Relaxed point defects in Mg2SnO4 (P4122)

Each is one defect in a periodic cell, named by the atoms that it adds and removes. Nearby atoms may have rearranged, and its site needn't be the most stable one. Unless it was free, the lattice is the bulk crystal's, which may come from another functional.

O in place of one Sn atom (Mg32O65Sn15, charge -6), loosely relaxed in r2SCAN:
112
Lattice="6.1129 6.1129 -8.6353 6.1129 -6.1129 -8.6353 -6.1129 6.1129 -8.6353" pbc="T T T"
Mg 4.668 6.159 -23.743
O 6.076 4.606 -23.615
O 4.597 3.224 -21.659
Mg 6.125 4.746 -21.583
O 4.565 6.074 -21.641
O 7.656 3.241 -21.492
O 2.97 4.595 -19.49
O 6.193 4.637 -19.503
O 6.214 1.577 -19.411
O 9.058 1.677 -19.389
Sn 7.531 3.111 -19.43
O 2.934 7.657 -19.36
Sn 1.526 2.962 -19.317
Mg 4.591 4.527 -18.321
O 7.802 0.235 -17.456
O 7.686 3.056 -17.368
O 1.552 8.974 -17.384
Mg 0.029 1.399 -17.267
Mg 6.086 1.398 -17.275
Sn 9.171 1.614 -17.27
O 1.354 2.965 -17.319
O 1.545 6.187 -17.322
Sn 3.057 7.544 -17.272
Mg 0.02 7.567 -17.283
O 4.76 2.963 -17.224
O 4.568 6.186 -17.222
O 10.538 0.234 -17.088
Mg 1.522 4.528 -16.222
Mg 4.145 0.01 -15.775
O 6.048 1.554 -15.2
O 9.282 1.677 -15.151
Sn 4.59 2.964 -15.225
O -0.076 7.701 -15.179
O 3.179 7.658 -15.184
O -0.099 1.577 -15.132
Sn -1.418 3.11 -15.116
O 5.966 4.547 -15.072
O 3.144 4.595 -15.054
Mg 4.669 6.076 -15.132
Mg -1.431 6.168 -15.127
Sn -1.41 9.254 -15.11
O 9.32 -1.503 -15.005
O 3.194 1.536 -14.987
O -0.079 4.637 -15.04
O 3.177 -1.635 -14.915
Mg 7.599 1.519 -14.064
Mg 1.55 1.56 -14.041
Mg 1.545 7.7 -14.024
O -1.542 3.242 -13.052
O 4.517 3.208 -13.099
O -1.546 6.078 -13.066
O 4.547 6.067 -13.053
O 4.516 -2.96 -12.962
Mg -0.011 4.746 -12.961
Sn 3.07 4.684 -12.972
Mg 6.103 4.694 -13.036
Sn 3.094 -1.38 -12.903
Mg 6.123 -1.421 -12.874
Sn 9.158 -1.428 -12.937
O 7.679 -0.047 -12.855
O 1.517 3.224 -12.886
O 7.71 3.154 -12.947
O 1.55 6.073 -12.903
O 7.712 -2.905 -12.808
O 1.547 -0.035 -12.842
O 4.607 -0.111 -12.737
Mg -1.544 1.589 -11.885
Mg 4.599 1.628 -11.88
Mg -1.548 7.673 -11.868
O 6.04 4.316 -11.111
O -3.177 4.48 -10.994
Sn 7.528 3.046 -10.856
O 0.037 4.608 -10.927
O 2.906 4.611 -10.904
O -3.189 7.648 -10.919
O 6.261 -1.567 -10.838
O 2.902 -1.495 -10.821
Mg 7.557 -0.037 -10.776
Mg 1.433 0.056 -10.782
Sn 1.412 3.142 -10.801
Mg 1.447 6.16 -10.8
O 6.179 -4.56 -10.709
O 6.213 1.486 -10.721
O 0.077 1.589 -10.73
O 2.912 1.633 -10.707
Mg -4.148 6.124 -10.134
Mg 4.636 -1.462 -9.754
Mg -1.621 4.661 -9.58
Mg 5.011 4.821 -9.546
O -5.553 5.643 -8.908
O 1.557 0.16 -8.694
O 1.517 2.994 -8.725
O 4.559 0.159 -8.58
Mg -0.018 1.453 -8.626
Sn 3.059 1.551 -8.636
O 4.599 2.995 -8.551
O -3.056 5.584 -8.638
O 4.543 -3.058 -8.542
O -1.551 2.86 -8.525
O -0.558 5.64 -8.36
Mg -4.49 4.66 -7.692
Mg 1.109 4.82 -7.725
Mg 1.479 -1.462 -7.52
O -0.1 1.485 -6.554
O 3.202 1.633 -6.565
O 3.213 -1.495 -6.452
Sn -1.414 3.046 -6.418
O 0.081 4.309 -6.161
Mg 1.514 1.631 -5.395
O 1.507 -0.109 -4.54
Sn 3.019 -1.379 -4.371
Mg -1.486 1.519 -3.208

O in place of one Sn atom (Mg32O65Sn15, charge -5, atomic moments summing to 0.9 μB), loosely relaxed in r2SCAN:
112
Lattice="6.1129 6.1129 -8.6353 6.1129 -6.1129 -8.6353 -6.1129 6.1129 -8.6353" pbc="T T T"
Mg 4.686 6.149 -23.745
O 6.074 4.587 -23.615
O 4.583 3.217 -21.658
Mg 6.119 4.733 -21.574
O 4.567 6.065 -21.65
O 7.66 3.227 -21.483
O 2.959 4.598 -19.508
O 6.196 4.629 -19.497
O 6.21 1.581 -19.413
O 9.052 1.648 -19.376
Sn 7.535 3.103 -19.421
O 2.944 7.645 -19.363
Sn 1.526 2.979 -19.331
Mg 4.584 4.55 -18.331
O 7.746 0.214 -17.428
O 7.687 3.02 -17.361
O 1.564 8.991 -17.391
Mg 6.037 1.462 -17.307
Sn 9.17 1.556 -17.272
O 1.359 3.015 -17.334
O 1.541 6.199 -17.333
Sn 3.058 7.541 -17.271
Mg 0.018 7.573 -17.282
Mg 0.078 1.462 -17.237
O 4.756 3.015 -17.209
O 4.573 6.198 -17.21
O 10.594 0.214 -17.116
Mg 1.531 4.551 -16.213
Mg 7.588 4.634 -16.176
Mg 4.317 0.002 -15.548
O 6.013 1.516 -15.208
O 9.288 1.648 -15.167
Sn 4.59 2.979 -15.213
O 3.17 7.645 -15.18
O -0.074 7.699 -15.181
O -0.094 1.58 -15.131
Sn -1.42 3.102 -15.123
O 5.987 4.548 -15.05
Mg 4.683 6.074 -15.123
Mg -1.424 6.162 -15.132
Sn -1.421 9.241 -15.103
O 9.317 -1.513 -15.013
O 3.212 1.537 -14.959
O -0.082 4.629 -15.046
O 3.156 4.597 -15.035
O 3.162 -1.644 -14.906
O 6.013 -1.643 -14.87
Mg 7.592 1.511 -14.088
Mg 1.553 1.551 -14.037
Mg 1.533 7.686 -14.012
O -1.546 3.227 -13.061
O 4.555 3.229 -13.055
O -1.542 6.066 -13.07
O 4.522 -2.968 -12.955
Sn 9.151 -1.423 -12.954
O 7.705 3.145 -12.955
Mg -0.004 4.733 -12.97
Sn 3.076 4.691 -12.954
Mg 6.116 4.7 -13.012
O 4.562 6.07 -13.04
O 7.672 -2.884 -12.854
Sn 3.081 -1.397 -12.885
Mg 6.112 -1.413 -12.897
O 7.666 -0.043 -12.868
O 1.532 3.218 -12.886
O 1.548 6.065 -12.894
O 4.585 -0.107 -12.806
O 1.544 -0.047 -12.838
Mg -1.531 1.573 -11.896
Mg 4.578 1.602 -11.897
Mg -1.552 7.664 -11.87
O -3.16 4.468 -11.002
O 6.215 4.472 -11.039
O 6.241 -1.566 -10.858
Sn 7.56 3.019 -10.877
O 0.041 4.587 -10.929
O 2.911 4.6 -10.895
O -3.211 7.649 -10.949
O 2.91 -1.505 -10.813
Mg 1.425 0.049 -10.776
Mg 7.544 -0.04 -10.786
Sn 1.422 3.129 -10.806
Mg 1.429 6.149 -10.799
O 6.214 -4.597 -10.701
O 6.201 1.515 -10.735
O 0.076 1.586 -10.728
O 2.913 1.619 -10.705
Mg -4.321 6.114 -10.364
Mg 4.64 -1.479 -9.732
Mg -1.651 4.612 -9.673
Mg 5.087 4.801 -9.499
O -5.397 5.734 -8.788
O 1.553 0.16 -8.689
O 1.501 2.996 -8.72
O 4.562 0.159 -8.583
Mg -0.017 1.46 -8.626
Sn 3.057 1.547 -8.636
O 4.613 2.996 -8.554
O -3.058 5.64 -8.637
O 4.54 -3.094 -8.547
O -1.562 2.879 -8.519
O -0.715 5.734 -8.485
Mg 1.025 4.801 -7.776
Mg -4.461 4.61 -7.6
O 3.202 1.618 -6.568
O 3.205 -1.506 -6.46
O -0.086 1.515 -6.538
Sn -1.446 3.018 -6.398
Mg 1.537 1.602 -5.377
O 1.529 -0.107 -4.468
Sn 3.033 -1.397 -4.388
Mg -1.477 1.512 -3.186
